Relaxed structures from a DFT study of one In atom on free-standing monolayer 1H-MoSe2 with two neighbouring empty Se columns

They can include metastable forms and reference structures, such as a clean host or a free molecule. Learned potentials proposed many of the starting structures, and made any amorphous part.

A slab (InMo27Se50, net moment 1 μB), relaxed in r2SCAN+rVV10:
78
Lattice="14.8664 8.5831 0 -14.8664 8.5831 0 0 0 17" pbc="T T F"
Se 4.168 4.337 6.032
Se -2.424 4.354 6.04
Se 0.821 0.538 6.058
Se 0.806 4.113 6.095
Se -5.761 4.33 6.108
Se 7.494 4.332 6.12
Se 2.516 7.114 6.11
Se -10.941 7.249 6.103
Se -7.493 7.213 6.142
Se -4.122 7.195 6.094
Se -0.787 7.169 6.084
Se 5.863 7.2 6.101
Se 9.235 7.221 6.135
Se -9.075 10.035 6.052
Se -2.423 10.046 6.1
Se 0.879 10.015 6.1
Se 4.172 10.034 6.1
Se -5.74 10.056 6.104
Se 7.512 10.063 6.108
Se 10.949 10.071 6.124
Se -4.022 12.932 6.125
Se -0.71 12.939 6.11
Se 2.462 12.943 6.116
Se 5.763 12.928 6.125
Se -2.214 15.81 6.113
Mo 0.101 2.35 7.734
Mo 4.326 2.532 7.748
Mo -2.24 2.583 7.747
Mo 2.536 5.164 7.741
Mo -0.793 5.264 7.742
Mo -2.444 8.128 7.75
Mo 0.861 8.103 7.747
Mo -7.434 5.277 7.764
Mo -4.114 5.296 7.752
Mo 5.812 5.293 7.751
Mo -12.738 7.716 7.77
Mo 4.181 8.119 7.751
Mo -9.203 8.2 7.768
Mo -5.769 8.155 7.758
Mo 7.527 8.157 7.76
Mo 10.948 8.164 7.775
Mo -7.41 10.971 7.758
Mo -4.068 11.005 7.762
Mo -0.757 10.979 7.762
Mo 2.514 10.977 7.763
Mo 5.817 10.997 7.762
Mo 9.177 11.011 7.761
Mo -5.688 13.875 7.765
Mo -2.328 13.877 7.787
Mo 0.865 13.913 7.804
Mo 4.081 13.892 7.784
Mo -0.396 16.305 7.786
Se 0.808 4.118 9.377
Se -5.751 4.332 9.41
Se 7.482 4.332 9.395
Se 2.512 7.105 9.38
Se -10.933 7.248 9.449
Se -7.483 7.214 9.385
Se -4.115 7.192 9.412
Se -0.785 7.161 9.405
Se 5.855 7.195 9.407
Se 9.22 7.22 9.398
Se -2.426 10.029 9.413
Se 0.879 9.992 9.412
Se 4.174 10.019 9.416
Se -5.743 10.053 9.415
Se 7.514 10.061 9.414
Se 10.954 10.088 9.396
Se -4.042 12.92 9.417
Se 5.781 12.919 9.415
Se 0.86 0.614 9.467
Se 4.156 4.338 9.46
Se -2.412 4.356 9.452
Se -9.081 10.049 9.462
Se -0.74 12.889 9.46
Se 2.491 12.901 9.453
Se -2.229 15.807 9.46
In 0.812 15.26 10.968

A slab (InMo27Se50, net moment 1 μB), relaxed in r2SCAN+rVV10:
78
Lattice="14.8664 8.5831 0 -14.8664 8.5831 0 0 0 17" pbc="T T F"
Se -9.085 10.027 6.05
Se 0.801 0.541 6.081
Se -5.76 4.312 6.119
Se -2.418 4.331 6.105
Se 4.156 4.329 6.059
Se -0.784 7.134 6.132
Se 2.51 7.086 6.15
Se -10.943 7.224 6.072
Se -7.495 7.196 6.133
Se -4.119 7.18 6.111
Se 5.86 7.185 6.122
Se 9.237 7.201 6.149
Se -5.744 10.041 6.106
Se -2.423 10.021 6.116
Se 0.874 9.988 6.119
Se 4.167 10.008 6.109
Se 7.517 10.043 6.121
Se -7.379 12.902 6.13
Se -4.026 12.909 6.129
Se -0.72 12.913 6.096
Se 2.459 12.912 6.091
Se 5.765 12.899 6.112
Se -2.22 15.789 6.12
Se 0.798 4.071 6.172
Se 10.96 10.059 6.167
Mo -12.733 7.685 7.75
Mo 0.094 2.298 7.81
Mo 4.325 2.517 7.76
Mo -2.27 2.563 7.828
Mo 2.534 5.139 7.789
Mo -0.796 5.242 7.811
Mo -7.447 5.261 7.76
Mo -4.133 5.289 7.777
Mo 5.81 5.278 7.771
Mo -5.781 8.141 7.76
Mo -2.447 8.113 7.777
Mo 0.861 8.089 7.782
Mo 4.18 8.105 7.775
Mo 7.531 8.138 7.775
Mo 10.949 8.134 7.795
Mo -9.213 8.184 7.751
Mo -7.417 10.954 7.76
Mo -4.073 10.984 7.77
Mo -0.761 10.97 7.773
Mo 2.513 10.967 7.767
Mo 5.813 10.979 7.765
Mo 9.168 11.002 7.78
Mo -5.689 13.852 7.774
Mo -2.329 13.859 7.783
Mo 0.867 13.902 7.765
Mo 4.078 13.874 7.755
Mo -0.393 16.277 7.794
Se 0.81 4.089 9.445
Se -5.785 4.327 9.424
Se 2.518 7.096 9.415
Se -10.936 7.225 9.423
Se -7.505 7.199 9.377
Se -4.139 7.195 9.429
Se -0.785 7.166 9.448
Se 5.859 7.181 9.426
Se 9.219 7.187 9.414
Se -5.754 10.037 9.419
Se -2.427 10.027 9.43
Se 0.88 10.001 9.429
Se 4.168 10.018 9.428
Se 7.5 10.047 9.424
Se 10.906 10.046 9.439
Se -7.382 12.89 9.406
Se -4.034 12.898 9.422
Se -0.707 12.909 9.449
Se 2.469 12.921 9.432
Se 5.76 12.907 9.405
Se 4.172 4.314 9.486
Se -2.459 4.394 9.5
Se -13.98 9.091 9.498
Se -9.087 10.017 9.463
Se -2.226 15.776 9.473
In -1.286 1.931 10.95

A slab (InMo27Se50, net moment 1 μB), relaxed in r2SCAN+rVV10:
78
Lattice="14.8664 8.5831 0 -14.8664 8.5831 0 0 0 17" pbc="T T F"
Se -5.759 4.349 6.699
Se -2.406 4.357 6.674
Se 4.21 4.367 6.689
Se -0.753 7.118 6.72
Se -7.494 7.224 6.747
Se -4.098 7.19 6.693
Se 5.872 7.238 6.685
Se 9.221 7.223 6.69
Se -5.691 10.033 6.676
Se -2.382 10.011 6.687
Se 0.904 9.987 6.704
Se 4.174 10.041 6.694
Se -9.007 10.056 6.69
Se 7.51 10.097 6.685
Se 10.936 10.078 6.703
Se -7.347 12.919 6.721
Se -4.021 12.895 6.677
Se -0.701 12.903 6.66
Se 2.468 12.949 6.698
Se 5.744 12.96 6.72
Se -2.267 15.762 6.655
Se 0.723 0.539 6.765
Se 0.826 4.006 6.849
Se 2.531 7.073 6.758
Se -11.014 7.32 6.782
Mo 7.541 8.188 8.333
Mo 10.919 8.154 8.332
Mo -4.032 10.98 8.336
Mo -0.734 10.972 8.349
Mo 9.175 11.024 8.343
Mo -2.339 13.83 8.333
Mo -5.657 13.881 8.33
Mo -2.316 2.573 8.382
Mo 4.548 2.642 8.45
Mo 2.573 5.144 8.417
Mo -0.785 5.236 8.404
Mo -7.436 5.286 8.357
Mo -4.115 5.303 8.357
Mo 5.864 5.365 8.362
Mo -2.419 8.111 8.358
Mo 0.879 8.09 8.372
Mo 4.202 8.139 8.361
Mo -9.176 8.212 8.395
Mo -5.742 8.153 8.354
Mo -7.303 10.963 8.362
Mo 2.524 10.987 8.359
Mo 5.816 11.017 8.35
Mo 0.84 13.899 8.364
Mo 4.06 13.916 8.386
Mo -0.507 16.232 8.376
Mo -0.035 2.259 8.5
Mo -12.845 7.695 8.473
In 2.528 1.756 9.762
Se -5.761 4.336 10.003
Se 2.538 7.126 10.01
Se -7.459 7.205 9.989
Se -4.102 7.193 10.018
Se -0.773 7.162 10.035
Se 9.219 7.221 9.968
Se 5.902 7.262 10.011
Se -5.662 10.04 10.02
Se -2.393 10.028 10.004
Se 0.896 10.004 10.015
Se 4.183 10.047 10.017
Se 7.518 10.085 9.995
Se 10.912 10.055 10.003
Se -7.312 12.936 9.981
Se -4.024 12.896 9.983
Se -0.726 12.904 10.035
Se 2.455 12.93 10.036
Se 5.766 12.934 10.004
Se -2.339 15.729 10.021
Se 0.795 4.124 10.113
Se -2.456 4.361 10.084
Se 4.295 4.478 10.129
Se -10.926 7.254 10.085
Se -8.894 10.041 10.114
Se 0.384 0.362 10.345

A slab (InMo27Se50, net moment 1 μB), relaxed in r2SCAN+rVV10:
78
Lattice="14.8664 8.5831 0 -14.8664 8.5831 0 0 0 17" pbc="T T F"
Se 0.769 0.541 6.246
Se -2.415 4.351 6.246
Se -0.721 12.921 6.241
Se -2.269 15.781 6.225
Se 0.82 4.078 6.347
Se -5.771 4.338 6.287
Se 4.165 4.333 6.259
Se 7.485 4.338 6.279
Se -0.788 7.145 6.289
Se 2.504 7.103 6.313
Se -7.521 7.217 6.324
Se -4.13 7.19 6.278
Se 5.845 7.209 6.276
Se 9.206 7.222 6.277
Se -10.99 7.279 6.314
Se -9.103 10.048 6.263
Se -5.755 10.045 6.269
Se -2.426 10.028 6.269
Se 0.873 10.006 6.281
Se 4.159 10.037 6.279
Se 7.498 10.076 6.276
Se 10.942 10.082 6.288
Se -4.045 12.908 6.262
Se 2.459 12.946 6.274
Se 5.741 12.941 6.303
Mo -2.257 2.563 7.943
Mo -7.452 5.28 7.943
Mo -4.125 5.297 7.939
Mo 5.83 5.305 7.929
Mo -2.451 8.124 7.936
Mo 0.852 8.104 7.943
Mo 4.17 8.127 7.938
Mo -5.788 8.152 7.934
Mo 7.518 8.164 7.922
Mo 10.922 8.153 7.91
Mo -7.407 10.992 7.923
Mo -4.079 10.996 7.918
Mo -0.769 10.986 7.927
Mo 2.503 10.988 7.938
Mo 5.804 11.004 7.937
Mo 9.168 11.012 7.929
Mo -5.693 13.875 7.912
Mo -2.353 13.858 7.911
Mo 0.838 13.92 7.932
Mo -0.471 16.27 7.912
Mo 0.067 2.29 7.976
Mo 4.303 2.536 7.982
Mo -0.79 5.247 7.959
Mo 2.538 5.174 7.971
Mo -12.817 7.718 7.981
Mo -9.218 8.207 7.966
Mo 4.057 13.91 7.959
Se 9.215 7.217 9.549
Se 0.816 4.09 9.609
Se -5.768 4.327 9.586
Se -2.436 4.346 9.646
Se 7.507 4.346 9.566
Se 2.504 7.136 9.587
Se -7.494 7.207 9.571
Se -4.131 7.196 9.594
Se -0.796 7.165 9.603
Se 5.862 7.213 9.582
Se -10.972 7.264 9.645
Se -2.434 10.042 9.583
Se 0.863 10.017 9.59
Se 4.161 10.038 9.597
Se -5.744 10.058 9.579
Se 7.506 10.064 9.581
Se 10.934 10.06 9.566
Se -4.044 12.915 9.562
Se -0.739 12.927 9.604
Se 2.439 12.936 9.608
Se 5.754 12.926 9.589
Se -2.286 15.775 9.585
Se 0.626 0.478 9.711
Se 4.195 4.4 9.67
Se -9.033 10.052 9.654
In 2.994 1.829 10.775
